Relaxed crystal structures

SrPdSn3 (I4mm), relaxed in PBE:
{"group": "I4mm", "cell": {"a": 4.868, "c": 11.409}, "sites": [["Sr", "2a", 0, 0, 0], ["Pd", "2a", 0, 0, 0.3546], ["Sn", "2a", 0, 0, 0.5853], ["Sn", "4b", 0, 0.5, 0.2502]]}

Cs2SrSn4 (P63mc), relaxed in PBE:
{"group": "P6_3mc", "cell": {"a": 7.036, "c": 13.318}, "sites": [["Sn", "6c", 0.1879, 0.8121, 0], ["Sn", "2b", "1/3", "2/3", 0.1774], ["Sr", "2b", "1/3", "2/3", 0.4332], ["Cs", "2b", "1/3", "2/3", 0.7263], ["Cs", "2a", 0, 0, 0.2528]]}

Rb2SrSn4 (P63mc), no spin, relaxed in PBE:
{"group": "P6_3mc", "cell": {"a": 6.958, "c": 13.051}, "sites": [["Sn", "6c", 0.1861, 0.8139, 0], ["Sn", "2b", "1/3", "2/3", 0.1811], ["Sr", "2b", "1/3", "2/3", 0.4377], ["Rb", "2b", "1/3", "2/3", 0.735], ["Rb", "2a", 0, 0, 0.2497]]}
